Relaxed structures from a DFT study of Zn on C's site in SiC (P63mc)

They can include metastable forms and reference structures, such as a clean host or a free molecule. Learned potentials proposed many of the starting structures, and made any amorphous part.

A periodic cell (C91Si92Zn, charge -1, atomic moments summing to 0.6 μB), relaxed in r2SCAN:
184
Lattice="1.5389 7.9964 10.0772 10.7724 7.9964 0 -9.2335 10.6619 0" pbc="T T T"
Si 6.155 5.335 0.004
Si -4.616 7.994 0.002
Si -1.542 7.981 0.01
Si 1.541 7.983 0.009
Si -6.162 10.665 -0.001
Si -3.082 10.655 0.005
Si -0.002 10.651 0.003
Si -4.621 13.328 0.002
Si -1.541 13.324 0.001
Si 4.626 13.324 0.006
Si 3.082 15.995 0.003
C 1.589 2.691 1.788
C 9.188 10.681 1.793
C 1.534 18.6 1.791
C 0.002 5.316 1.89
C 3.091 5.332 1.879
C -4.622 7.993 1.889
C -1.543 7.984 1.893
C 1.542 7.986 1.893
C 4.623 7.997 1.882
C 7.7 7.995 1.886
C -6.166 10.665 1.892
C -3.084 10.653 1.891
C -0.005 10.653 1.89
C 3.072 10.656 1.885
C 6.151 10.659 1.877
C -4.609 13.328 1.886
C -1.537 13.319 1.886
C 1.54 13.32 1.886
C 4.619 13.319 1.89
C 7.691 13.322 1.883
C -3.071 15.994 1.889
C -0.001 15.979 1.879
C 3.076 15.989 1.89
Si 10.778 9.769 2.259
Si -1.543 4.419 2.51
Si 1.555 4.432 2.513
Si -3.084 7.1 2.519
Si 0 7.093 2.521
Si 3.088 7.106 2.518
Si 6.161 7.108 2.519
Si -4.63 9.773 2.521
Si -1.545 9.763 2.518
Si 1.534 9.766 2.517
Si 4.614 9.774 2.512
Si 7.699 9.778 2.508
Si -3.075 12.433 2.518
Si 0.001 12.432 2.516
Si 3.077 12.433 2.515
Si 6.156 12.432 2.516
Si -6.158 12.452 2.515
Si -4.61 15.104 2.519
Si -1.537 15.094 2.516
Si 1.538 15.098 2.515
Si 4.612 15.099 2.517
Si 0.008 17.759 2.509
Si 3.056 17.772 2.513
C 1.602 4.529 4.407
C -0.006 7.098 4.411
C 3.098 7.136 4.41
C -4.635 9.772 4.413
C -1.548 9.763 4.409
C 1.525 9.767 4.408
C 4.591 9.78 4.405
C 7.612 9.765 4.408
C -3.053 12.422 4.41
C 0.007 12.428 4.408
C 3.076 12.432 4.408
C 6.149 12.436 4.41
C 9.208 12.449 4.411
C -6.07 12.451 4.411
C -4.598 15.108 4.412
C -1.551 15.067 4.41
C 1.536 15.087 4.411
C 4.615 15.092 4.411
C 7.679 15.109 4.412
C -0.058 17.674 4.408
C 3.071 17.738 4.415
C -3.08 17.765 4.412
Zn 1.579 20.442 4.377
Si 0.007 5.31 5.027
Si -1.545 7.987 5.031
Si 1.538 7.989 5.028
Si 4.625 8.008 5.032
Si -3.088 10.652 5.031
Si -0.01 10.653 5.029
Si 3.061 10.657 5.029
Si 6.114 10.662 5.035
Si -4.573 13.33 5.039
Si -1.533 13.305 5.033
Si 1.541 13.316 5.032
Si 4.613 13.322 5.032
Si 7.679 13.336 5.038
Si -0.022 15.938 5.04
Si -6.119 16.03 5.035
Si -3.069 15.988 5.036
Si 3.077 15.973 5.04
Si 6.144 15.996 5.036
Si -1.543 18.649 5.033
Si 4.595 18.674 5.034
Si 9.045 10.708 5.147
Si 1.465 18.457 5.144
Si 3.268 21.453 5.135
C 1.539 7.987 6.912
C -3.089 10.652 6.916
C -0.008 10.655 6.912
C 3.074 10.659 6.913
C 6.15 10.66 6.924
C -4.598 13.33 6.933
C -1.534 13.32 6.919
C 1.54 13.322 6.919
C 4.616 13.327 6.917
C 7.686 13.328 6.929
C 10.771 13.315 6.915
C -6.133 15.999 6.926
C -3.07 15.99 6.928
C -0.001 15.973 6.935
C 3.075 15.981 6.932
C 6.146 15.994 6.924
C 9.227 15.982 6.916
C -4.607 18.66 6.919
C -1.536 18.653 6.927
C 4.607 18.661 6.925
C 1.53 18.606 7.011
C -0.038 21.336 7.008
C 3.134 21.353 7.018
Si -0.005 8.874 7.535
Si 3.081 8.878 7.537
Si -1.553 11.545 7.536
Si 1.534 11.546 7.539
Si 4.618 11.551 7.54
Si -7.688 16.863 7.535
Si 7.672 11.561 7.595
Si -3.066 14.213 7.56
Si 0 14.201 7.56
Si 3.078 14.207 7.558
Si 6.151 14.219 7.555
Si 9.234 14.207 7.552
Si 1.537 16.847 7.599
Si -4.606 16.887 7.559
Si -1.534 16.875 7.56
Si 4.608 16.882 7.557
Si 7.691 16.875 7.551
Si -3.074 19.547 7.557
Si -0.005 19.539 7.577
Si 6.151 19.548 7.553
Si 3.074 19.551 7.565
Si 1.547 22.206 7.564
Si 4.651 22.227 7.597
C 3.081 8.879 9.422
C 1.536 11.548 9.423
C -1.559 11.555 9.414
C 4.634 11.56 9.416
C 6.156 14.219 9.448
C 9.235 14.212 9.448
C 7.695 16.877 9.445
C 10.768 16.873 9.42
C 6.151 19.544 9.448
C 3.081 24.85 9.415
C -3.072 14.216 9.454
C 0.002 14.203 9.454
C 3.078 14.206 9.453
C -4.611 16.885 9.455
C -1.536 16.875 9.456
C 1.538 16.855 9.483
C 4.613 16.878 9.453
C -3.078 19.545 9.454
C -0.006 19.538 9.469
C 3.075 19.541 9.462
C -1.55 22.22 9.477
C 1.539 22.207 9.459
C 4.641 22.219 9.483
Si 1.538 7.969 10.021
Si -0.02 10.665 10.021
Si 3.097 10.67 10.022
Si -1.54 13.319 10.072
Si 1.54 13.312 10.076
Si 4.622 13.324 10.07
Si 6.157 15.993 10.072
Si 9.239 15.991 10.07
Si 4.614 18.656 10.075
Si 7.691 18.656 10.065
Si 3.085 21.323 10.075
Si 1.543 23.983 10.068

A periodic cell (C91Si92Zn, charge +1, atomic moments summing to 1.8 μB), relaxed in r2SCAN:
184
Lattice="1.5389 7.9964 10.0772 10.7724 7.9964 0 -9.2335 10.6619 0" pbc="T T T"
Si 6.154 5.338 0.006
Si -4.615 7.997 0.001
Si -1.543 7.987 0.01
Si 1.542 7.988 0.009
Si 4.616 7.998 0
Si -3.079 10.66 0.004
Si -0.001 10.656 0.005
Si 3.076 10.659 0.001
Si -4.618 13.328 0.003
Si -1.541 13.326 0.003
Si 1.541 13.325 0.001
Si 4.623 13.325 0.004
Si 3.084 15.992 0
C 1.574 2.684 1.827
C 9.197 10.68 1.825
C 1.539 18.615 1.826
C 0 5.324 1.892
C 3.086 5.332 1.884
C -4.621 7.997 1.887
C -1.542 7.991 1.893
C 1.541 7.991 1.893
C 4.621 7.997 1.887
C 7.699 7.997 1.888
C -6.16 10.663 1.892
C -3.08 10.659 1.89
C -0.002 10.657 1.889
C 3.075 10.66 1.886
C 6.149 10.663 1.881
C -4.612 13.328 1.888
C -1.537 13.324 1.887
C 1.539 13.323 1.886
C 4.616 13.323 1.888
C 7.687 13.328 1.883
C -3.073 15.997 1.89
C 0.001 15.984 1.881
C 3.077 15.987 1.885
Si 10.771 9.772 2.205
Si -1.55 4.449 2.505
Si 1.55 4.449 2.506
Si -3.084 7.11 2.518
Si -0.001 7.107 2.519
Si 3.083 7.111 2.517
Si 6.157 7.108 2.52
Si -4.618 9.772 2.52
Si -1.541 9.77 2.519
Si 1.537 9.77 2.518
Si 4.611 9.774 2.514
Si 7.682 9.775 2.504
Si -6.144 12.441 2.51
Si -3.072 12.436 2.517
Si 0.001 12.434 2.517
Si 3.076 12.435 2.517
Si 6.151 12.438 2.515
Si -4.609 15.106 2.516
Si -1.539 15.098 2.516
Si 1.539 15.096 2.514
Si 4.617 15.098 2.516
Si -0.003 17.755 2.505
Si 3.08 17.756 2.508
C 1.574 4.499 4.408
C -0.003 7.107 4.411
C 3.09 7.127 4.41
C -4.624 9.775 4.412
C -1.543 9.77 4.411
C 1.53 9.771 4.41
C 4.595 9.775 4.409
C 7.629 9.771 4.405
C -6.091 12.441 4.411
C -3.056 12.429 4.411
C 0.005 12.432 4.41
C 3.076 12.433 4.41
C 6.149 12.439 4.412
C 9.198 12.493 4.406
C -4.604 15.108 4.412
C -1.548 15.082 4.41
C 1.539 15.089 4.411
C 4.625 15.085 4.41
C 7.68 15.125 4.411
C -0.032 17.709 4.408
C 3.107 17.712 4.41
C -3.076 17.772 4.413
Zn 1.54 20.434 4.411
Si -0.002 5.339 5.038
Si -1.543 7.998 5.032
Si 1.538 7.998 5.029
Si 4.623 8.005 5.035
Si -3.08 10.655 5.033
Si -0.006 10.657 5.03
Si 3.062 10.659 5.031
Si 6.106 10.668 5.038
Si -4.561 13.333 5.041
Si -1.529 13.314 5.035
Si 1.539 13.313 5.035
Si 4.61 13.319 5.036
Si 7.659 13.368 5.041
Si -0.016 15.94 5.043
Si 3.093 15.942 5.043
Si -6.118 16.033 5.039
Si -3.068 15.995 5.039
Si 6.147 15.999 5.038
Si -1.545 18.652 5.043
Si 4.621 18.655 5.044
Si 8.981 10.806 5.146
Si 1.537 18.367 5.149
Si 3.329 21.469 5.147
C 1.539 7.992 6.916
C -3.082 10.658 6.918
C -0.005 10.659 6.917
C 3.075 10.659 6.918
C 6.148 10.663 6.926
C -4.603 13.329 6.929
C -1.537 13.324 6.921
C 1.537 13.32 6.923
C 4.614 13.327 6.922
C 7.685 13.334 6.93
C 10.77 13.325 6.919
C -6.142 15.997 6.926
C -3.072 15.995 6.927
C -0.001 15.979 6.933
C 3.078 15.979 6.933
C 6.151 15.995 6.926
C 9.23 15.99 6.919
C -4.612 18.661 6.921
C -1.539 18.657 6.927
C 4.616 18.656 6.927
C 1.539 18.621 6.989
C -0.031 21.339 6.986
C 3.109 21.34 6.987
Si -0.004 8.881 7.54
Si 3.079 8.882 7.543
Si -1.547 11.549 7.542
Si 1.535 11.546 7.545
Si 4.612 11.553 7.547
Si -7.69 16.876 7.543
Si 7.662 11.57 7.596
Si -3.066 14.218 7.561
Si -0.001 14.202 7.562
Si 3.075 14.203 7.562
Si 6.146 14.222 7.561
Si 9.23 14.22 7.556
Si 1.538 16.84 7.601
Si -4.607 16.888 7.56
Si -1.536 16.876 7.564
Si 4.615 16.876 7.563
Si 7.693 16.88 7.554
Si -3.081 19.549 7.56
Si -0.011 19.538 7.572
Si 3.089 19.539 7.57
Si 6.16 19.545 7.559
Si 1.539 22.223 7.567
Si 4.653 22.228 7.595
C 3.08 8.881 9.435
C 1.536 11.548 9.437
C -1.558 11.556 9.428
C 4.629 11.558 9.432
C 9.234 14.214 9.45
C 7.694 16.88 9.448
C 10.769 16.877 9.433
C 3.079 24.856 9.429
C -3.076 14.218 9.452
C -0.001 14.21 9.455
C 3.077 14.21 9.455
C 6.155 14.22 9.453
C -4.613 16.884 9.453
C -1.536 16.881 9.456
C 1.538 16.865 9.478
C 4.614 16.879 9.455
C -3.077 19.548 9.454
C -0.001 19.544 9.457
C 3.077 19.544 9.456
C 6.151 19.547 9.45
C -1.547 22.22 9.473
C 1.538 22.208 9.453
C 4.629 22.214 9.471
Si 1.538 7.971 10.019
Si -0.024 10.67 10.019
Si 3.096 10.671 10.021
Si -1.543 13.327 10.071
Si 1.538 13.322 10.074
Si 4.621 13.329 10.073
Si 9.232 15.991 10.069
Si -4.616 18.659 10.074
Si 7.687 18.657 10.069
Si 1.538 23.983 10.071

A periodic cell (C91Si92Zn, charge +3, atomic moments summing to 0.6 μB), relaxed in r2SCAN:
184
Lattice="1.5389 7.9964 10.0772 10.7724 7.9964 0 -9.2335 10.6619 0" pbc="T T T"
Si 6.155 5.341 0.008
Si -4.619 7.995 0.001
Si -1.548 7.987 0.011
Si 1.545 7.988 0.011
Si -3.084 10.656 0.008
Si -0.003 10.656 0.015
Si 3.079 10.657 0.008
Si -4.618 13.325 0.002
Si -1.541 13.325 0.013
Si 1.54 13.324 0.013
Si 4.624 13.321 0.008
Si -0.003 15.99 -0.001
Si 3.081 15.993 0.001
C 1.583 2.69 1.806
C 9.195 10.684 1.813
C 1.539 18.614 1.816
C 0 5.325 1.89
C 3.083 5.331 1.883
C -4.62 7.996 1.888
C -1.542 7.991 1.894
C 1.54 7.991 1.893
C 4.619 7.997 1.886
C 7.697 7.998 1.889
C -6.16 10.663 1.89
C -3.082 10.659 1.892
C -0.002 10.659 1.894
C 3.077 10.659 1.891
C 6.154 10.662 1.883
C -4.615 13.328 1.89
C -1.538 13.326 1.894
C 1.539 13.325 1.893
C 4.617 13.324 1.891
C 7.69 13.326 1.884
C -3.076 15.996 1.893
C 0.001 15.99 1.888
C 3.076 15.991 1.889
Si 10.78 9.779 2.091
Si -1.546 4.447 2.489
Si 1.546 4.448 2.486
Si -3.082 7.108 2.513
Si -0.001 7.108 2.518
Si 3.081 7.109 2.512
Si 6.153 7.109 2.518
Si -4.617 9.77 2.518
Si -1.541 9.77 2.52
Si 1.538 9.771 2.518
Si 4.614 9.771 2.511
Si 7.688 9.775 2.488
Si -6.148 12.439 2.49
Si -3.075 12.435 2.515
Si 0.001 12.435 2.522
Si 3.078 12.435 2.52
Si 6.153 12.438 2.512
Si -4.613 15.106 2.513
Si -1.54 15.102 2.515
Si 1.538 15.098 2.517
Si 4.619 15.101 2.514
Si -0.003 17.763 2.491
Si 3.079 17.763 2.493
Zn 1.514 20.414 4.301
C 1.537 4.451 4.401
C -0.002 7.104 4.411
C 3.077 7.113 4.407
C -4.62 9.773 4.412
C -1.542 9.771 4.41
C 1.536 9.77 4.409
C 4.609 9.767 4.407
C 7.686 9.766 4.402
C -6.149 12.43 4.405
C -3.074 12.433 4.41
C -0.001 12.435 4.413
C 3.077 12.436 4.412
C 6.151 12.44 4.41
C 9.233 12.448 4.403
C -4.612 15.104 4.411
C -1.547 15.1 4.411
C 1.537 15.098 4.414
C 4.622 15.102 4.41
C 7.693 15.111 4.409
C -3.077 17.77 4.413
C -0.012 17.764 4.406
C 3.086 17.765 4.407
Si -1.54 8 5.037
Si 1.535 8 5.035
Si 4.618 7.997 5.038
Si -3.076 10.654 5.038
Si -0.002 10.657 5.033
Si 3.067 10.662 5.034
Si 6.106 10.676 5.045
Si -4.569 13.341 5.05
Si -1.532 13.32 5.039
Si 1.537 13.314 5.038
Si 4.606 13.325 5.039
Si 7.653 13.361 5.049
Si -6.117 16.024 5.045
Si -3.074 15.996 5.043
Si 6.153 15.996 5.042
Si -0.002 5.349 5.052
Si -0.01 15.939 5.051
Si 3.085 15.941 5.052
Si -1.557 18.648 5.057
Si 4.632 18.647 5.058
Si 8.93 10.836 5.213
Si 1.537 18.305 5.218
Si 3.369 21.492 5.198
C 1.537 7.992 6.919
C -3.084 10.659 6.921
C -0.004 10.661 6.918
C 3.078 10.662 6.918
C 6.156 10.66 6.925
C -4.615 13.326 6.93
C -1.541 13.328 6.921
C 1.539 13.329 6.923
C 4.619 13.33 6.921
C 7.691 13.328 6.93
C 10.768 13.324 6.925
C -6.151 15.991 6.925
C -3.078 15.991 6.928
C -0.002 15.987 6.933
C 3.077 15.988 6.934
C 6.154 15.994 6.926
C 9.229 15.989 6.921
C -4.614 18.657 6.921
C -1.54 18.655 6.931
C 4.614 18.656 6.932
C 1.536 18.634 7.001
C -0.019 21.332 6.998
C 3.087 21.327 6.986
Si -0.006 8.883 7.537
Si 3.079 8.883 7.537
Si -1.548 11.551 7.538
Si 1.535 11.551 7.536
Si 4.614 11.556 7.542
Si -7.693 16.879 7.545
Si 7.651 11.576 7.611
Si -3.071 14.216 7.563
Si -0.003 14.202 7.561
Si 3.08 14.204 7.561
Si 6.15 14.224 7.562
Si 9.229 14.223 7.562
Si 1.537 16.826 7.616
Si -4.61 16.887 7.561
Si -1.545 16.873 7.568
Si 4.621 16.874 7.568
Si 7.694 16.882 7.556
Si -3.085 19.544 7.564
Si -0.025 19.531 7.595
Si 3.098 19.53 7.594
Si 6.161 19.542 7.565
Si 1.537 22.235 7.59
Si 4.659 22.233 7.605
C 3.081 8.883 9.429
C -1.559 11.561 9.425
C 1.539 11.554 9.428
C 4.636 11.562 9.425
C 10.768 16.879 9.429
C 3.078 24.855 9.429
C -3.081 14.217 9.453
C -0.002 14.211 9.453
C 3.079 14.211 9.453
C 6.158 14.22 9.452
C 9.235 14.215 9.453
C -4.618 16.882 9.453
C -1.54 16.879 9.456
C 1.537 16.868 9.482
C 4.615 16.879 9.456
C 7.695 16.882 9.451
C -3.079 19.547 9.454
C -0.004 19.543 9.469
C 3.076 19.543 9.468
C 6.151 19.545 9.453
C -1.544 22.218 9.479
C 1.538 22.209 9.465
C 4.623 22.211 9.474
Si 1.538 7.971 9.997
Si -0.024 10.675 9.995
Si 3.102 10.676 9.993
Si -1.545 13.33 10.069
Si 1.539 13.327 10.068
Si 4.623 13.332 10.069
Si 6.157 15.995 10.075
Si 9.231 15.994 10.067
Si -4.617 18.657 10.069
Si 7.689 18.658 10.068

A periodic cell (C47Si48Zn, charge +4), relaxed in r2SCAN:
96
Lattice="0 0 10.0772 9.2335 5.3309 0 0 10.6619 0" pbc="T T T"
Si 0.002 5.342 0
Si 1.552 7.985 0.009
Si 4.603 7.995 0.006
Si 3.088 10.658 0
Si 6.152 10.679 0.009
Si 7.687 13.316 0.006
C 1.605 2.704 1.837
C 4.624 2.669 1.885
C 0.002 5.335 1.891
C 3.085 5.336 1.886
C 6.158 5.332 1.894
C 1.544 7.995 1.893
C 4.615 8.006 1.893
C 7.695 8.009 1.882
C 0.011 10.656 1.883
C 3.082 10.662 1.891
C 6.157 10.667 1.893
C 7.701 13.321 1.893
Si 0.074 1.82 2.046
Si 4.612 4.44 2.512
Si 1.545 4.47 2.497
Si 0.008 7.109 2.515
Si 3.083 7.106 2.508
Si 6.128 7.108 2.478
Si 1.566 9.757 2.504
Si 4.621 9.78 2.515
Si 7.694 9.805 2.504
Si 3.104 12.431 2.497
Si 6.155 12.444 2.508
Si 7.681 15.08 2.477
Zn 8.497 6.681 4.116
C 1.519 4.434 4.396
C 4.617 4.443 4.409
C 7.714 4.477 4.407
C 0.008 7.108 4.415
C 3.099 7.09 4.405
C 6.196 7.107 4.407
C 1.59 9.728 4.409
C 4.62 9.781 4.415
C 7.68 9.84 4.409
C 3.06 12.425 4.395
C 6.148 12.464 4.404
Si 4.616 2.681 5.048
Si 3.091 5.323 5.048
Si 1.656 2.733 5.087
Si 0.005 5.346 5.059
Si 6.122 5.312 5.08
Si 1.567 7.93 5.056
Si 4.575 8.023 5.06
Si 3.094 10.659 5.058
Si 6.112 10.72 5.056
Si 7.696 13.277 5.06
Si 7.376 8.283 5.244
Si 0.089 10.24 5.245
C 1.512 2.65 6.922
C 4.613 2.663 6.921
C 3.074 5.329 6.921
C 6.148 5.326 6.936
C 1.54 7.985 6.934
C 4.612 7.995 6.932
C 3.079 10.658 6.929
C 6.146 10.669 6.933
C 9.231 10.665 6.93
C 7.691 13.323 6.932
C 7.678 8.01 6.993
C 0.004 10.64 6.993
Si 0.002 3.58 7.569
Si 3.099 3.566 7.553
Si 1.542 6.21 7.573
Si 4.608 6.218 7.572
Si 7.669 6.204 7.568
Si 0.001 8.821 7.611
Si 3.071 8.884 7.573
Si 6.102 8.917 7.61
Si 1.563 11.539 7.569
Si 7.69 11.544 7.573
Si 4.61 11.558 7.573
Si 6.15 14.208 7.571
C 1.548 0.893 9.45
C 0.008 3.56 9.45
C 3.099 3.567 9.432
C 7.693 6.218 9.449
C 1.542 6.218 9.457
C 4.619 6.225 9.457
C 0.003 8.866 9.478
C 3.076 8.886 9.458
C 6.141 8.897 9.478
C 7.695 11.548 9.458
C 4.617 11.554 9.457
C 6.162 14.214 9.457
Si 1.577 2.688 10
Si 7.684 8.007 10.011
Si 0.004 10.647 10.011
Si 3.081 5.339 10.074
Si 6.146 5.325 10.072
Si 4.625 13.326 10.073

A periodic cell (C47Si48Zn, charge +4), relaxed in HSE06:
96
Lattice="0 0 10.0772 9.2335 5.3309 0 0 10.6619 0" pbc="T T T"
Si 6.139 5.321 0.003
Si 0.001 5.351 0.002
Si 3.095 10.652 0.002
C 1.546 2.67 1.909
C 4.618 2.668 1.877
C 0 5.336 1.888
C 3.081 5.331 1.877
C 6.151 5.328 1.889
C 1.537 7.994 1.876
C 4.615 7.999 1.877
C 7.686 8 1.909
C 3.082 10.659 1.888
C 6.153 10.661 1.876
C 7.696 13.325 1.877
C 9.232 15.983 1.909
Si 9.232 7.107 2.278
Si 4.611 4.439 2.506
Si 1.543 4.47 2.491
Si 3.076 7.109 2.493
Si 6.128 7.098 2.492
Si 1.559 9.755 2.491
Si 4.621 9.77 2.507
Si 7.689 9.8 2.491
Si 3.103 12.429 2.491
Si 6.155 12.437 2.493
Si 9.232 12.444 2.507
Si 7.671 15.085 2.492
C 4.619 4.444 4.408
C 1.552 4.494 4.389
C 3.076 7.112 4.391
C 6.104 7.093 4.391
C 1.578 9.738 4.389
C 4.614 9.774 4.408
C 7.684 9.825 4.389
C 3.128 12.424 4.388
C 6.157 12.434 4.391
C 9.232 12.436 4.408
C 7.655 15.066 4.391
Si 0.001 5.347 5.047
Si 6.143 5.323 5.049
Si 3.117 5.371 5.039
Si 1.551 7.944 5.04
Si 4.561 8.011 5.038
Si 3.092 10.654 5.047
Si 6.116 10.7 5.04
Si 4.67 13.341 5.039
Si 7.679 13.271 5.038
Si 1.892 2.869 5.068
Si 7.347 8.197 5.064
Si 0 10.26 5.065
Zn 0.002 1.778 5.731
C 0 0.009 6.921
C 1.533 2.662 6.92
C 0.001 5.348 6.923
C 3.078 5.335 6.919
C 6.142 5.322 6.924
C 1.542 7.997 6.919
C 4.615 7.994 6.918
C 7.702 7.992 6.922
C 3.093 10.654 6.922
C 6.157 10.664 6.919
C 4.62 13.325 6.919
C 7.691 13.326 6.918
Si 0.001 3.632 7.609
Si 3.128 3.583 7.575
Si 1.546 6.225 7.567
Si 4.611 6.223 7.567
Si 7.629 6.181 7.61
Si 0 8.832 7.574
Si 3.08 8.878 7.566
Si 6.111 8.911 7.574
Si 1.607 11.511 7.609
Si 4.625 11.553 7.567
Si 7.69 11.555 7.566
Si 6.156 14.208 7.567
C 6.157 3.555 9.449
C 1.54 6.22 9.449
C 4.618 6.22 9.449
C 3.079 8.886 9.449
C 4.618 11.55 9.449
C 7.696 11.55 9.449
C 0.002 3.558 9.467
C 3.078 3.554 9.452
C 7.693 6.218 9.467
C 0 8.886 9.451
C 6.158 8.884 9.451
C 1.543 11.549 9.467
Si 1.548 2.67 10.056
Si 3.078 5.34 10.071
Si 1.546 7.993 10.07
Si 4.61 7.992 10.071
Si 7.686 8.001 10.056
Si 0 10.652 10.056
Si 6.156 10.67 10.07
Si 4.625 13.322 10.071
Si 7.687 13.323 10.071

A periodic cell (C47Si48Zn, charge +3, net moment 1 μB), relaxed in HSE06:
96
Lattice="0 0 10.0772 9.2335 5.3309 0 0 10.6619 0" pbc="T T T"
Si 3.088 5.342 0.001
Si 6.154 5.329 0.001
Si 1.546 7.985 0.005
Si 4.605 7.998 0.005
Si 6.15 10.673 0.004
Si 4.632 13.329 0.001
Si 7.691 13.315 0.005
C 1.595 2.697 1.807
C 7.66 8.02 1.823
C 0.004 10.621 1.825
C 0.003 5.327 1.893
C 3.088 5.337 1.888
C 6.162 5.334 1.896
C 1.541 7.992 1.891
C 4.616 8.002 1.891
C 3.076 10.665 1.893
C 6.153 10.665 1.891
C 4.627 13.332 1.888
C 7.699 13.322 1.892
Si 0.019 1.789 2.063
Si 4.621 4.444 2.511
Si 1.55 4.452 2.485
Si 0.002 7.105 2.512
Si 3.08 7.111 2.505
Si 6.149 7.111 2.492
Si 1.542 9.765 2.492
Si 4.615 9.776 2.512
Si 7.69 9.78 2.491
Si 3.092 12.443 2.485
Si 6.159 12.438 2.505
Si 7.694 15.096 2.493
Zn 9.194 7.081 4.289
C 4.624 4.446 4.411
C 1.54 4.453 4.399
C 3.076 7.113 4.401
C 6.143 7.104 4.406
C 1.548 9.768 4.405
C 4.609 9.776 4.412
C 7.695 9.781 4.404
C 3.088 12.432 4.398
C 6.158 12.432 4.401
C 9.232 12.429 4.412
C 7.686 15.093 4.407
Si 3.113 5.358 5.046
Si 4.571 8.014 5.048
Si 4.657 13.344 5.046
Si 7.688 13.278 5.048
Si 0 5.337 5.055
Si 6.149 5.326 5.057
Si 1.541 7.951 5.051
Si 3.083 10.657 5.055
Si 6.117 10.687 5.05
Si 1.862 2.851 5.2
Si 7.365 8.183 5.225
Si 9.232 15.613 5.227
C 0 5.332 6.926
C 3.084 5.337 6.922
C 6.154 5.329 6.928
C 1.539 7.987 6.927
C 4.607 7.999 6.925
C 3.08 10.66 6.926
C 6.148 10.666 6.926
C 4.626 13.329 6.922
C 7.693 13.316 6.926
C 1.55 2.671 6.973
C 7.671 8.008 6.999
C -0.001 10.632 7.001
Si 3.134 3.585 7.588
Si 1.544 6.213 7.57
Si 4.621 6.227 7.569
Si 7.672 6.205 7.578
Si 0 8.82 7.603
Si 3.07 8.883 7.57
Si 6.102 8.915 7.601
Si 9.232 8.911 7.573
Si 1.562 11.534 7.573
Si 7.69 11.543 7.57
Si 4.615 11.557 7.569
Si 6.165 14.213 7.569
C 0.004 3.558 9.445
C 3.112 3.572 9.446
C 7.693 6.218 9.45
C 1.545 11.55 9.445
C 1.545 6.214 9.456
C 4.624 6.226 9.456
C 0.002 8.85 9.46
C 3.073 8.886 9.457
C 6.128 8.903 9.459
C 7.694 11.544 9.457
C 4.616 11.557 9.456
C 6.166 14.217 9.456
Si 1.574 2.685 10.003
Si 7.668 8.012 10.01
Si 0.002 10.63 10.011
Si 0.002 5.334 10.076
Si 3.083 10.661 10.076

A periodic cell (C47Si48Zn, charge +2, net moment 2 μB), relaxed in HSE06:
96
Lattice="0 0 10.0772 9.2335 5.3309 0 0 10.6619 0" pbc="T T T"
Si 0.002 5.331 -0.001
Si 3.09 5.343 0.005
Si 6.156 5.33 0.001
Si 1.544 7.985 0.004
Si 4.607 8 0.002
Si 6.15 10.67 0.003
Si 4.634 13.331 0.005
Si 7.692 13.314 0.003
C 1.58 2.69 1.823
C 7.654 8.015 1.821
C 9.228 15.948 1.823
C 0.001 5.325 1.894
C 3.086 5.338 1.889
C 6.158 5.332 1.893
C 1.538 7.993 1.892
C 4.613 8.001 1.887
C 3.073 10.665 1.894
C 6.152 10.66 1.89
C 4.626 13.33 1.89
C 7.696 13.319 1.888
Si 9.231 7.109 2.123
Si 4.618 4.443 2.516
Si 1.551 4.453 2.502
Si 3.078 7.113 2.51
Si 6.144 7.108 2.497
Si 1.533 9.77 2.497
Si 4.612 9.774 2.514
Si 7.69 9.77 2.495
Si 3.09 12.444 2.501
Si 6.158 12.433 2.51
Si 9.232 12.434 2.515
Si 7.687 15.09 2.5
Zn 0.073 1.788 4.346
C 4.617 4.444 4.412
C 1.576 4.506 4.405
C 3.073 7.134 4.404
C 6.105 7.096 4.405
C 1.524 9.789 4.407
C 4.604 9.776 4.412
C 7.704 9.753 4.406
C 3.133 12.442 4.405
C 6.165 12.414 4.403
C 9.229 12.428 4.413
C 7.648 15.047 4.406
Si 0.012 5.329 5.049
Si 6.139 5.317 5.049
Si 3.11 5.375 5.043
Si 1.531 7.97 5.046
Si 4.568 8.016 5.044
Si 3.076 10.673 5.048
Si 6.125 10.669 5.045
Si 4.662 13.333 5.043
Si 7.681 13.269 5.044
Si 1.835 2.852 5.176
Si 7.401 8.11 5.183
Si 9.17 15.675 5.186
C 0.003 5.331 6.925
C 3.09 5.341 6.925
C 6.154 5.328 6.925
C 1.54 7.991 6.925
C 4.611 8.002 6.925
C 3.079 10.663 6.925
C 6.152 10.662 6.924
C 4.631 13.33 6.925
C 7.696 13.315 6.926
C 1.579 2.689 6.994
C 7.678 8 6.981
C 9.228 15.966 6.989
Si 0.011 3.573 7.564
Si 3.13 3.583 7.593
Si 1.548 6.215 7.565
Si 4.621 6.228 7.567
Si 7.675 6.204 7.574
Si 0.002 8.832 7.592
Si 3.072 8.886 7.565
Si 6.115 8.909 7.588
Si 1.559 11.547 7.562
Si 7.694 11.542 7.566
Si 4.617 11.557 7.565
Si 6.166 14.212 7.566
C 0.003 3.556 9.444
C 7.693 6.217 9.447
C 1.542 11.55 9.444
C 3.116 3.575 9.458
C 1.545 6.213 9.456
C 4.626 6.228 9.455
C 0.003 8.85 9.454
C 3.072 8.887 9.455
C 6.131 8.902 9.45
C 7.695 11.542 9.455
C 4.615 11.557 9.455
C 6.168 14.217 9.455
Si 1.571 2.683 10.016
Si 7.669 8.011 10.015
Si 0 10.63 10.017
Si 3.079 10.662 10.076
